Relaxed structures from a DFT study of Cu on Zn's site next to a vacancy of O in ZnO (P63mc)

They can include metastable forms and reference structures, such as a clean host or a free molecule. Learned potentials proposed many of the starting structures, and made any amorphous part.

A periodic cell (CuO149Zn149, charge +2, net moment 1 μB), relaxed in HSE06:
299
Lattice="16.2469 0 0 -8.1234 14.0702 0 0 0 15.663" pbc="T T T"
Zn 12.972 1.822 0.036
Zn 3.269 1.865 0.021
Zn 11.297 4.684 0.01
Zn -3.282 7.572 0.01
Zn 0.034 7.553 0.036
Cu -2.062 4.942 0.051
Zn -0.006 1.424 0.153
Zn 2.013 4.922 0.152
O -1.654 4.707 1.884
O -0.01 1.881 1.995
O 3.237 1.883 1.994
O 6.491 1.88 1.974
O 9.746 1.877 1.976
O 12.999 1.871 2.004
O 1.616 4.696 1.995
O 4.852 4.686 1.972
O 8.116 4.691 1.975
O 11.369 4.689 1.982
O -3.25 7.508 1.983
O 0.005 7.505 2.004
O 3.24 7.496 1.973
O 6.495 7.502 1.971
O 9.748 7.504 1.971
O -4.878 10.324 1.975
O -1.627 10.319 1.976
O 1.626 10.317 1.977
O 4.875 10.318 1.974
O 8.123 10.323 1.971
O -3.257 13.136 1.974
O -0.002 13.133 1.976
O 3.251 13.132 1.977
O 6.501 13.145 1.973
O -6.507 13.153 1.972
Zn 4.881 0.934 2.611
Zn 8.118 0.938 2.603
Zn 11.353 0.929 2.617
Zn 9.733 3.748 2.614
Zn 12.971 3.742 2.627
Zn -0.033 3.771 2.588
Zn 6.496 3.752 2.609
Zn -1.629 6.594 2.627
Zn 4.878 6.569 2.608
Zn 8.123 6.568 2.604
Zn 11.364 6.571 2.612
Zn -3.254 9.395 2.614
Zn -0.002 9.402 2.617
Zn 3.251 9.386 2.609
Zn 6.501 9.379 2.603
Zn 9.746 9.38 2.604
Zn -4.875 12.197 2.609
Zn -1.627 12.199 2.603
Zn 1.621 12.196 2.605
Zn 4.869 12.19 2.609
Zn 8.123 12.189 2.608
Zn 1.647 0.932 2.664
Zn 14.59 0.921 2.668
Zn 3.266 3.736 2.664
Zn 1.624 6.603 2.668
O 1.613 0.949 4.624
O 4.867 0.942 4.59
O 8.119 0.941 4.585
O 11.371 0.94 4.595
O 14.624 0.944 4.627
O -0.017 3.762 4.563
O 3.234 3.757 4.624
O 6.49 3.755 4.588
O 9.747 3.753 4.592
O 13.006 3.759 4.595
O -1.626 6.556 4.595
O 1.62 6.561 4.627
O 4.87 6.566 4.587
O 8.123 6.567 4.585
O 11.373 6.566 4.59
O -3.251 9.381 4.592
O -0.003 9.381 4.595
O 3.247 9.377 4.588
O 6.498 9.381 4.584
O 9.747 9.381 4.585
O -4.881 12.2 4.588
O -1.629 12.196 4.585
O 1.624 12.195 4.587
O 4.876 12.197 4.588
O 8.121 12.197 4.587
Zn 3.256 1.872 5.24
Zn 6.498 1.878 5.215
Zn 9.74 1.876 5.219
Zn 12.983 1.879 5.231
Zn 4.878 4.698 5.228
Zn 8.119 4.693 5.215
Zn 11.365 4.695 5.22
Zn -3.258 7.509 5.22
Zn -0.01 7.515 5.231
Zn 3.258 7.51 5.23
Zn 6.5 7.506 5.213
Zn 9.745 7.506 5.216
Zn -4.878 10.32 5.215
Zn -1.629 10.325 5.219
Zn 1.625 10.322 5.217
Zn 4.875 10.318 5.213
Zn 8.122 10.316 5.213
Zn -6.504 13.125 5.228
Zn -3.251 13.132 5.215
Zn -0.003 13.134 5.211
Zn 3.246 13.13 5.217
Zn 6.498 13.121 5.23
Zn -0.006 1.895 5.251
Zn -1.628 4.692 5.255
Zn 1.605 4.686 5.251
O -0.004 1.894 7.242
O 3.25 1.876 7.217
O 6.496 1.878 7.198
O 9.746 1.878 7.201
O 12.992 1.879 7.211
O -1.62 4.687 7.242
O 1.607 4.684 7.242
O 4.874 4.694 7.208
O 8.122 4.692 7.199
O 11.371 4.693 7.203
O -3.252 7.504 7.203
O -0.006 7.508 7.211
O 3.252 7.505 7.209
O 6.499 7.504 7.197
O 9.749 7.503 7.2
O -4.876 10.318 7.199
O -1.628 10.319 7.201
O 1.624 10.318 7.199
O 4.875 10.318 7.196
O 8.123 10.318 7.197
O -6.502 13.131 7.208
O -3.252 13.133 7.198
O -0.002 13.133 7.194
O 3.249 13.132 7.199
O 6.499 13.129 7.209
Zn 1.631 0.929 7.822
Zn 4.882 0.933 7.827
Zn 8.121 0.937 7.819
Zn 11.362 0.933 7.825
Zn 14.608 0.929 7.82
Zn 12.98 3.749 7.83
Zn 3.26 3.751 7.822
Zn 6.502 3.751 7.823
Zn 9.743 3.752 7.824
Zn -1.631 6.583 7.83
Zn 1.625 6.583 7.82
Zn 4.881 6.571 7.83
Zn 8.123 6.568 7.821
Zn 11.368 6.569 7.83
Zn -3.252 9.384 7.823
Zn -0.002 9.392 7.825
Zn 3.25 9.387 7.823
Zn 6.5 9.38 7.82
Zn 9.747 9.379 7.821
Zn -4.871 12.191 7.823
Zn -1.625 12.197 7.819
Zn 1.621 12.196 7.818
Zn 4.868 12.19 7.823
Zn 8.122 12.186 7.83
Zn -0.006 3.756 7.892
O 1.637 0.926 9.816
O 4.877 0.936 9.812
O 8.122 0.937 9.805
O 11.368 0.935 9.811
O 14.605 0.925 9.814
O 3.265 3.747 9.816
O 6.503 3.749 9.81
O 12.98 3.746 9.824
O 9.747 3.75 9.812
O -1.628 6.584 9.824
O 1.627 6.587 9.815
O 4.876 6.567 9.816
O 8.126 6.567 9.809
O 11.377 6.564 9.821
O -3.249 9.382 9.812
O -0.001 9.386 9.811
O 3.249 9.386 9.809
O 6.501 9.379 9.807
O 9.749 9.378 9.809
O -4.87 12.192 9.81
O -1.625 12.196 9.805
O 1.622 12.196 9.803
O 4.869 12.191 9.809
O 8.124 12.192 9.816
O -0.006 3.756 9.937
Zn -0.003 1.803 10.384
Zn 3.263 1.868 10.429
Zn 6.504 1.873 10.429
Zn 9.741 1.873 10.428
Zn 12.981 1.865 10.433
Zn -1.693 4.729 10.399
Zn 1.687 4.729 10.383
Zn 4.895 4.695 10.432
Zn 8.124 4.693 10.426
Zn 11.352 4.693 10.443
Zn -3.263 7.521 10.443
Zn 0.001 7.524 10.433
Zn 3.265 7.522 10.43
Zn 6.506 7.507 10.431
Zn 9.746 7.505 10.432
Zn -4.876 10.316 10.426
Zn -1.625 10.326 10.428
Zn 1.625 10.326 10.426
Zn 4.878 10.316 10.425
Zn 8.125 10.311 10.431
Zn -6.492 13.111 10.432
Zn -3.244 13.129 10.429
Zn -0.001 13.133 10.426
Zn 3.243 13.128 10.426
Zn 6.491 13.109 10.43
O -0.003 1.855 12.428
O 3.246 1.878 12.424
O 6.497 1.874 12.417
O 9.748 1.873 12.417
O 12.998 1.871 12.43
O 1.642 4.703 12.428
O 4.877 4.692 12.425
O 8.126 4.692 12.414
O 11.378 4.685 12.439
O -3.242 7.502 12.439
O 0.004 7.506 12.43
O 3.257 7.507 12.423
O 6.504 7.503 12.421
O 9.756 7.5 12.423
O -4.875 10.315 12.414
O -1.622 10.319 12.417
O 1.626 10.319 12.415
O 4.881 10.314 12.413
O 8.127 10.314 12.421
O -6.499 13.128 12.425
O -3.249 13.134 12.417
O -0.001 13.132 12.413
O 3.249 13.13 12.415
O 6.5 13.123 12.423
Zn -0.001 3.753 12.503
O -1.648 4.703 12.455
Zn 1.644 0.921 13.027
Zn 4.883 0.933 13.04
Zn 8.122 0.933 13.036
Zn 11.358 0.926 13.042
Zn 14.603 0.914 13.028
Zn 3.273 3.743 13.027
Zn 6.51 3.747 13.028
Zn 9.736 3.744 13.033
Zn 12.972 3.726 13.047
Zn -1.615 6.601 13.047
Zn 1.636 6.595 13.028
Zn 4.885 6.57 13.038
Zn 8.128 6.565 13.038
Zn 11.371 6.567 13.046
Zn -3.248 9.394 13.033
Zn 0.003 9.398 13.042
Zn 3.252 9.393 13.028
Zn 6.502 9.378 13.038
Zn 9.751 9.377 13.038
Zn -4.864 12.187 13.028
Zn -1.622 12.198 13.036
Zn 1.62 12.197 13.035
Zn 4.864 12.185 13.028
Zn 8.125 12.182 13.038
O 1.637 0.933 15.028
O 4.867 0.942 15.029
O 8.12 0.933 15.023
O 11.367 0.928 15.03
O 14.604 0.914 15.027
O 3.26 3.743 15.028
O 6.512 3.739 15.018
O 9.731 3.736 15.022
O 1.637 6.594 15.027
O 4.87 6.559 15.034
O 8.13 6.561 15.027
O 11.395 6.553 15.04
O -3.244 9.402 15.022
O 0.006 9.39 15.03
O 3.248 9.403 15.018
O 6.5 9.379 15.027
O 9.755 9.377 15.027
O -4.856 12.189 15.018
O -1.623 12.199 15.023
O 1.617 12.198 15.022
O 4.854 12.184 15.018
O 8.127 12.201 15.034
O 12.97 3.696 15.07
O -1.59 6.618 15.071
Zn 6.504 1.865 15.654
Zn 9.737 1.862 15.656
Zn 4.944 4.689 15.657
Zn 8.122 4.69 15.656
Zn 6.511 7.505 15.652
Zn 9.749 7.503 15.652
Zn 3.297 7.571 15.658
Zn -4.875 10.32 15.656
Zn -1.618 10.335 15.656
Zn 1.625 10.337 15.657
Zn 4.88 10.315 15.655
Zn 8.128 10.307 15.652
Zn -6.463 13.072 15.657
Zn -3.237 13.133 15.654
Zn -0.002 13.133 15.654
Zn 3.233 13.122 15.657
Zn 6.465 13.058 15.658

A periodic cell (CuO149Zn149, charge +1), relaxed in HSE06:
299
Lattice="16.2469 0 0 -8.1234 14.0702 0 0 0 15.663" pbc="T T T"
Zn 12.974 1.832 0.038
Zn 3.262 1.868 0.025
Zn 11.353 4.686 0.001
Zn -3.256 7.523 0.001
Zn 0.026 7.546 0.038
Zn 3.292 7.567 0
Zn 1.626 10.338 -0.001
Zn 3.233 13.121 -0.001
Zn 6.466 13.063 0
Zn -0.022 1.46 0.156
Zn 1.974 4.916 0.156
O 0.003 1.869 2.007
O 3.243 1.879 1.998
O 6.492 1.879 1.979
O 9.743 1.874 1.976
O 12.996 1.86 2.009
O -1.628 4.692 2
O 1.632 4.69 2.007
O 4.857 4.685 1.977
O 8.113 4.69 1.978
O 11.362 4.686 1.983
O -3.251 7.515 1.983
O 0.013 7.513 2.009
O 3.243 7.496 1.98
O 6.494 7.502 1.978
O 9.745 7.506 1.975
O -4.879 10.327 1.978
O -1.626 10.323 1.976
O 1.629 10.319 1.983
O 4.876 10.317 1.98
O 8.122 10.323 1.978
O -6.504 13.149 1.977
O -3.255 13.136 1.979
O -0.002 13.133 1.979
O 3.25 13.128 1.983
O 6.502 13.141 1.98
Zn 4.883 0.933 2.616
Zn 8.121 0.938 2.604
Zn 11.357 0.934 2.615
Zn 9.742 3.749 2.605
Zn -0.048 3.78 2.6
Zn 6.499 3.751 2.611
Zn 13.014 3.767 2.588
Zn -1.629 6.544 2.588
Zn 4.877 6.566 2.612
Zn 8.125 6.566 2.604
Zn 11.375 6.565 2.596
Zn -3.25 9.386 2.605
Zn -0.005 9.396 2.615
Zn 3.249 9.385 2.612
Zn 6.501 9.378 2.607
Zn 9.749 9.378 2.604
Zn -4.874 12.194 2.611
Zn -1.627 12.196 2.604
Zn 1.62 12.196 2.609
Zn 4.87 12.192 2.612
Zn 8.124 12.191 2.612
Zn 1.649 0.931 2.667
Zn 14.592 0.929 2.666
Zn 3.267 3.734 2.667
Zn 1.618 6.596 2.666
O 1.623 0.94 4.629
O 4.87 0.94 4.597
O 8.117 0.939 4.588
O 11.366 0.934 4.596
O 14.628 0.937 4.628
O 0.008 3.747 4.596
O 12.994 3.749 4.595
O 3.246 3.753 4.629
O 6.491 3.753 4.592
O 9.739 3.75 4.588
O -1.624 6.57 4.595
O 1.628 6.562 4.628
O 4.873 6.565 4.592
O 8.12 6.567 4.588
O 11.368 6.569 4.582
O -3.252 9.388 4.588
O 0 9.387 4.596
O 3.25 9.378 4.593
O 6.498 9.38 4.59
O 9.746 9.383 4.588
O -4.879 12.2 4.592
O -1.629 12.199 4.588
O 1.623 12.195 4.591
O 4.876 12.194 4.593
O 8.123 12.195 4.592
Zn 3.258 1.871 5.245
Zn 6.5 1.877 5.219
Zn 9.741 1.877 5.214
Zn 12.983 1.881 5.216
Zn -1.628 4.692 5.206
Zn 4.881 4.697 5.234
Zn 8.121 4.692 5.214
Zn 11.368 4.692 5.199
Zn -3.254 7.507 5.199
Zn -0.012 7.513 5.216
Zn 3.259 7.51 5.231
Zn 6.501 7.505 5.217
Zn 9.747 7.505 5.21
Zn -4.877 10.319 5.214
Zn -1.629 10.323 5.214
Zn 1.625 10.321 5.218
Zn 4.875 10.317 5.218
Zn 8.123 10.315 5.217
Zn -6.502 13.122 5.234
Zn -3.25 13.131 5.219
Zn -0.003 13.133 5.214
Zn 3.247 13.13 5.218
Zn 6.498 13.121 5.231
Zn -0.002 1.888 5.251
Zn 1.614 4.685 5.251
O -0.001 1.883 7.243
O 3.252 1.874 7.224
O 6.496 1.878 7.204
O 9.743 1.877 7.198
O 12.991 1.87 7.202
O -1.62 4.687 7.213
O 1.618 4.687 7.243
O 4.875 4.693 7.215
O 8.119 4.692 7.199
O 11.363 4.694 7.188
O -3.258 7.51 7.188
O 0.001 7.512 7.202
O 3.255 7.507 7.212
O 6.498 7.505 7.202
O 9.743 7.507 7.196
O -4.878 10.321 7.199
O -1.628 10.322 7.198
O 1.627 10.32 7.201
O 4.875 10.317 7.202
O 8.122 10.318 7.202
O -6.501 13.129 7.215
O -3.252 13.133 7.204
O -0.003 13.134 7.199
O 3.248 13.129 7.201
O 6.499 13.125 7.212
Zn 1.631 0.929 7.831
Zn 4.883 0.933 7.834
Zn 8.122 0.937 7.824
Zn 11.362 0.935 7.82
Zn 14.607 0.93 7.818
Zn 3.26 3.751 7.831
Zn 6.503 3.751 7.83
Zn 9.744 3.753 7.817
Zn 12.981 3.751 7.795
Zn -1.632 6.581 7.795
Zn 1.624 6.583 7.818
Zn 4.88 6.571 7.835
Zn 8.124 6.567 7.822
Zn 11.368 6.568 7.813
Zn -3.252 9.383 7.817
Zn -0.003 9.391 7.82
Zn 3.249 9.387 7.827
Zn 6.499 9.379 7.825
Zn 9.747 9.379 7.822
Zn -4.871 12.19 7.83
Zn -1.625 12.195 7.824
Zn 1.62 12.196 7.823
Zn 4.868 12.191 7.827
Zn 8.122 12.186 7.835
Zn -0.009 3.757 7.862
O 1.634 0.928 9.824
O 4.876 0.936 9.819
O 8.121 0.937 9.81
O 11.363 0.934 9.805
O 14.609 0.925 9.811
O 3.263 3.748 9.824
O 9.741 3.749 9.803
O 12.973 3.744 9.786
O 6.5 3.75 9.816
O -1.63 6.591 9.786
O 1.629 6.584 9.811
O 4.875 6.567 9.822
O 8.123 6.567 9.809
O 11.371 6.567 9.801
O -3.251 9.387 9.803
O -0.002 9.39 9.805
O 3.248 9.386 9.813
O 6.5 9.379 9.812
O 9.747 9.38 9.809
O -4.872 12.193 9.816
O -1.626 12.196 9.81
O 1.621 12.196 9.808
O 4.868 12.192 9.813
O 8.123 12.192 9.822
O -0.005 3.754 9.898
Zn -0.006 1.82 10.385
Zn 3.26 1.869 10.438
Zn 6.504 1.874 10.436
Zn 9.743 1.876 10.432
Zn 12.98 1.873 10.419
Zn -1.694 4.73 10.358
Zn 1.67 4.723 10.385
Zn 4.891 4.695 10.44
Zn 8.126 4.692 10.431
Zn 11.355 4.694 10.425
Zn -3.262 7.517 10.425
Zn -0.006 7.52 10.419
Zn 3.259 7.519 10.435
Zn 6.505 7.506 10.437
Zn 9.749 7.504 10.431
Zn -4.875 10.314 10.431
Zn -1.627 10.322 10.432
Zn 1.621 10.324 10.431
Zn 4.876 10.317 10.431
Zn 8.125 10.311 10.437
Zn -6.494 13.114 10.44
Zn -3.245 13.129 10.436
Zn -0.002 13.133 10.432
Zn 3.242 13.132 10.431
Zn 6.491 13.116 10.435
O -0.007 1.869 12.429
O 3.244 1.879 12.432
O 6.496 1.875 12.424
O 9.748 1.877 12.419
O 12.997 1.868 12.403
O -1.666 4.714 12.375
O 1.627 4.699 12.429
O 4.872 4.691 12.432
O 8.123 4.692 12.418
O 11.367 4.692 12.409
O -3.254 7.508 12.409
O 0.006 7.509 12.403
O 3.254 7.506 12.425
O 6.501 7.503 12.425
O 9.749 7.503 12.418
O -4.876 10.317 12.418
O -1.625 10.317 12.419
O 1.624 10.32 12.417
O 4.878 10.315 12.418
O 8.125 10.317 12.425
O -6.501 13.134 12.432
O -3.25 13.135 12.424
O -0.003 13.134 12.418
O 3.247 13.132 12.417
O 6.499 13.127 12.425
Zn -0.033 3.771 12.542
Zn 1.633 0.93 13.034
Zn 4.88 0.934 13.047
Zn 8.126 0.937 13.043
Zn 11.367 0.936 13.047
Zn 14.595 0.926 13.029
Zn 3.26 3.748 13.034
Zn 6.509 3.749 13.036
Zn 12.972 3.738 13.045
Zn 9.747 3.752 13.043
Zn -1.625 6.595 13.045
Zn 1.622 6.596 13.029
Zn 4.88 6.571 13.045
Zn 8.129 6.565 13.043
Zn 11.374 6.565 13.043
Zn -3.25 9.38 13.043
Zn -0.001 9.386 13.046
Zn 3.248 9.392 13.033
Zn 6.501 9.379 13.044
Zn 9.751 9.375 13.043
Zn -4.867 12.186 13.036
Zn -1.623 12.193 13.043
Zn 1.62 12.197 13.04
Zn 4.863 12.189 13.033
Zn 8.122 12.186 13.045
O 1.627 0.942 15.034
O 4.864 0.944 15.036
O 8.12 0.936 15.029
O 11.361 0.913 15.03
O 14.606 0.903 15.025
O 12.901 3.632 15.007
O 3.246 3.748 15.034
O 6.507 3.742 15.025
O 9.734 3.747 15.027
O 1.647 6.597 15.025
O 4.87 6.56 15.038
O 8.122 6.564 15.03
O 11.371 6.567 15.029
O -1.57 6.71 15.007
O -3.252 9.394 15.027
O 0.016 9.402 15.03
O 3.251 9.402 15.022
O 6.499 9.38 15.032
O 9.748 9.382 15.03
O -4.861 12.192 15.025
O -1.625 12.198 15.029
O 1.617 12.198 15.025
O 4.855 12.181 15.023
O 8.126 12.201 15.038
Cu -2.086 4.956 15.481
Zn 6.505 1.867 15.658
Zn 9.748 1.873 15.652
Zn 4.933 4.689 15.661
Zn 8.129 4.691 15.658
Zn 6.509 7.505 15.657
Zn 9.749 7.503 15.654
Zn -4.872 10.312 15.658
Zn -1.622 10.32 15.652
Zn 4.879 10.315 15.661
Zn 8.127 10.309 15.657
Zn -6.469 13.082 15.661
Zn -3.239 13.131 15.658
Zn -0.003 13.133 15.656

A periodic cell (CuO149Zn149, charge -1), relaxed in HSE06:
299
Lattice="16.2469 0 0 -8.1234 14.0702 0 0 0 15.663" pbc="T T T"
Zn 6.494 1.874 0.003
Zn 9.752 1.874 0.003
Zn 13.006 1.873 -0.002
Zn -1.603 4.67 0.03
Zn 1.601 4.67 0.03
Zn 4.863 4.685 0.003
Zn 8.123 4.687 0.004
Zn 11.382 4.685 0.003
Zn -3.243 7.495 0.009
Zn -0.001 7.493 0.01
Zn 3.241 7.495 0.009
Zn 6.496 7.504 0.002
Zn 9.75 7.504 0.002
Zn -4.874 10.32 0.005
Zn -1.625 10.314 0.005
Zn 1.624 10.314 0.005
Zn 4.872 10.32 0.005
Zn 8.123 10.325 -0.001
Zn -3.254 13.133 0.002
Zn -0.001 13.13 0.005
Zn 3.253 13.133 0.002
O -0.001 1.899 1.961
O 3.248 1.875 1.975
O 6.497 1.874 1.988
O 9.749 1.874 1.988
O 12.997 1.875 1.975
O -1.582 4.655 2.012
O 1.581 4.655 2.012
O 4.862 4.685 1.989
O 8.123 4.687 1.991
O 11.383 4.685 1.989
O -3.236 7.49 1.995
O -0.001 7.495 1.994
O 3.234 7.49 1.995
O 6.495 7.503 1.988
O 9.75 7.503 1.988
O -4.87 10.318 1.991
O -1.624 10.313 1.991
O 1.623 10.313 1.991
O 4.869 10.318 1.991
O 8.123 10.321 1.984
O -6.501 13.142 1.977
O -3.251 13.131 1.987
O -0.001 13.129 1.991
O 3.25 13.131 1.987
O 6.5 13.142 1.977
Zn 4.862 0.941 2.616
Zn 8.123 0.939 2.614
Zn 11.384 0.941 2.616
Zn 1.602 0.959 2.639
Zn 14.644 0.959 2.639
Zn 3.228 3.744 2.621
Zn 13.017 3.744 2.621
Zn 6.491 3.751 2.615
Zn 9.755 3.751 2.615
Zn -1.613 6.531 2.628
Zn 1.612 6.531 2.628
Zn 4.869 6.561 2.614
Zn 8.123 6.566 2.614
Zn 11.377 6.561 2.614
Zn -3.249 9.369 2.618
Zn -0.001 9.368 2.617
Zn 3.247 9.369 2.618
Zn 6.499 9.383 2.613
Zn 9.747 9.383 2.613
Zn -4.887 12.204 2.619
Zn -1.629 12.192 2.615
Zn 1.628 12.192 2.615
Zn 4.885 12.204 2.619
Zn 8.123 12.207 2.61
Zn -0.001 3.7 2.838
O 4.871 0.945 4.599
O 8.123 0.939 4.6
O 11.375 0.945 4.599
O 1.611 0.981 4.586
O 14.635 0.981 4.586
O 3.217 3.769 4.601
O 6.49 3.758 4.601
O 9.756 3.758 4.601
O 13.028 3.769 4.601
O -1.608 6.492 4.611
O 1.607 6.492 4.612
O 4.873 6.566 4.597
O 8.123 6.568 4.599
O 11.373 6.566 4.597
O -3.247 9.359 4.604
O -0.001 9.357 4.603
O 3.246 9.359 4.604
O 6.499 9.381 4.598
O 9.746 9.381 4.598
O -4.89 12.202 4.602
O -1.629 12.188 4.601
O 1.627 12.188 4.601
O 4.889 12.202 4.602
O 8.123 12.2 4.591
Cu -0.001 2.376 5.072
Zn 3.21 1.882 5.212
Zn 6.491 1.879 5.222
Zn 9.754 1.879 5.222
Zn 13.035 1.882 5.212
Zn -1.449 4.543 5.166
Zn 1.447 4.543 5.166
Zn 4.843 4.687 5.219
Zn 8.123 4.689 5.22
Zn 11.403 4.687 5.219
Zn -3.223 7.464 5.217
Zn -0.001 7.467 5.22
Zn 3.221 7.464 5.217
Zn 6.494 7.506 5.222
Zn 9.752 7.506 5.222
Zn -4.873 10.324 5.216
Zn -1.625 10.307 5.222
Zn 1.624 10.307 5.222
Zn 4.872 10.324 5.216
Zn 8.123 10.335 5.218
Zn -3.262 13.138 5.216
Zn -0.001 13.13 5.22
Zn 3.261 13.138 5.216
Zn -6.528 13.208 5.205
Zn 6.527 13.208 5.205
O -0.001 1.909 7.184
O 3.26 1.88 7.204
O 6.501 1.877 7.21
O 9.744 1.877 7.21
O 12.985 1.88 7.204
O -1.622 4.694 7.173
O 1.621 4.694 7.173
O 4.876 4.694 7.207
O 8.123 4.692 7.209
O 11.37 4.694 7.207
O -3.25 7.505 7.205
O -0.001 7.508 7.207
O 3.249 7.505 7.205
O 6.498 7.507 7.21
O 9.747 7.507 7.21
O -4.873 10.319 7.206
O -1.624 10.318 7.209
O 1.623 10.318 7.209
O 4.872 10.319 7.206
O 8.123 10.32 7.207
O -6.499 13.137 7.199
O -3.246 13.132 7.206
O -0.001 13.131 7.208
O 3.245 13.132 7.206
O 6.498 13.137 7.199
Zn 4.869 0.94 7.825
Zn 8.123 0.938 7.831
Zn 11.377 0.94 7.825
Zn 1.592 0.967 7.767
Zn 14.654 0.967 7.767
Zn -0.001 3.745 7.808
Zn 3.235 3.757 7.803
Zn 6.495 3.754 7.828
Zn 9.751 3.754 7.828
Zn 13.011 3.757 7.803
Zn -1.624 6.553 7.808
Zn 1.622 6.553 7.808
Zn 4.871 6.567 7.829
Zn 8.123 6.568 7.831
Zn 11.374 6.567 7.829
Zn -3.251 9.378 7.826
Zn -0.001 9.376 7.832
Zn 3.25 9.378 7.826
Zn 6.498 9.386 7.827
Zn 9.748 9.386 7.827
Zn -4.883 12.203 7.817
Zn -1.627 12.194 7.829
Zn 1.626 12.194 7.829
Zn 4.881 12.203 7.817
Zn 8.123 12.207 7.815
O 1.626 0.94 9.787
O 4.877 0.938 9.816
O 8.123 0.937 9.82
O 11.369 0.938 9.816
O 14.619 0.94 9.787
O -0.001 3.764 9.809
O 3.25 3.757 9.801
O 6.499 3.754 9.819
O 9.747 3.754 9.819
O 12.996 3.757 9.801
O -1.626 6.57 9.805
O 1.625 6.57 9.805
O 4.874 6.568 9.819
O 8.123 6.567 9.82
O 11.372 6.568 9.819
O -3.25 9.38 9.817
O -0.001 9.38 9.822
O 3.249 9.38 9.817
O 6.498 9.381 9.817
O 9.748 9.381 9.817
O -4.873 12.193 9.81
O -1.624 12.193 9.819
O 1.623 12.193 9.819
O 4.872 12.193 9.81
O 8.123 12.194 9.808
Zn -0.001 1.877 10.399
Zn 3.241 1.878 10.417
Zn 6.497 1.877 10.44
Zn 9.749 1.877 10.44
Zn 13.005 1.878 10.417
Zn -1.626 4.692 10.426
Zn 1.625 4.692 10.426
Zn 4.868 4.688 10.436
Zn 8.123 4.69 10.442
Zn 11.377 4.688 10.436
Zn -3.246 7.503 10.439
Zn -0.001 7.498 10.435
Zn 3.244 7.503 10.439
Zn 6.497 7.506 10.442
Zn 9.749 7.506 10.442
Zn -4.874 10.321 10.437
Zn -1.626 10.317 10.442
Zn 1.625 10.317 10.442
Zn 4.873 10.321 10.437
Zn 8.123 10.324 10.436
Zn -6.5 13.144 10.417
Zn -3.252 13.133 10.436
Zn -0.001 13.132 10.442
Zn 3.251 13.133 10.436
Zn 6.499 13.144 10.417
O -0.001 1.875 12.395
O 3.249 1.879 12.411
O 6.499 1.876 12.429
O 9.747 1.876 12.429
O 12.996 1.879 12.411
O -1.628 4.692 12.414
O 1.627 4.692 12.414
O 4.872 4.689 12.427
O 8.123 4.69 12.431
O 11.374 4.689 12.427
O -3.247 7.502 12.429
O -0.001 7.499 12.427
O 3.245 7.502 12.429
O 6.497 7.504 12.431
O 9.749 7.504 12.431
O -4.873 10.317 12.427
O -1.625 10.316 12.432
O 1.624 10.316 12.432
O 4.872 10.317 12.427
O 8.123 10.318 12.425
O -6.498 13.132 12.41
O -3.249 13.131 12.426
O -0.001 13.131 12.431
O 3.248 13.131 12.426
O 6.497 13.132 12.41
Zn 1.62 0.942 13.032
Zn 4.868 0.94 13.045
Zn 11.378 0.94 13.045
Zn 14.626 0.942 13.032
Zn -0.001 3.749 13.026
Zn -4.879 12.197 13.047
Zn 4.878 12.197 13.047
Zn 8.123 12.2 13.04
Zn 8.123 0.938 13.054
Zn 3.242 3.751 13.051
Zn 6.495 3.752 13.053
Zn 9.75 3.752 13.053
Zn 13.003 3.751 13.051
Zn -1.623 6.558 13.06
Zn 1.622 6.558 13.059
Zn 4.87 6.564 13.053
Zn 8.123 6.566 13.054
Zn 11.375 6.564 13.053
Zn -3.251 9.377 13.056
Zn -0.001 9.374 13.054
Zn 3.249 9.377 13.056
Zn 6.498 9.382 13.052
Zn 9.748 9.382 13.052
Zn -1.627 12.193 13.054
Zn 1.626 12.193 13.054
O 1.621 0.94 15.016
O 4.872 0.937 15.032
O 8.123 0.937 15.042
O 11.374 0.937 15.032
O 14.624 0.94 15.016
O -0.001 3.75 15.004
O 3.238 3.754 15.038
O 6.495 3.752 15.041
O 9.75 3.752 15.041
O 13.007 3.754 15.038
O -1.623 6.551 15.047
O 1.621 6.551 15.047
O 4.871 6.564 15.041
O 8.123 6.565 15.042
O 11.374 6.564 15.041
O -3.25 9.374 15.044
O -0.001 9.372 15.043
O 3.249 9.374 15.044
O 6.497 9.38 15.039
O 9.748 9.38 15.039
O -4.876 12.193 15.034
O -1.626 12.191 15.042
O 1.625 12.191 15.042
O 4.875 12.193 15.034
O 8.123 12.196 15.027
Zn -0.001 1.887 15.661
Zn 3.24 1.873 15.661
Zn -6.503 13.142 15.66
Zn 6.501 13.142 15.66
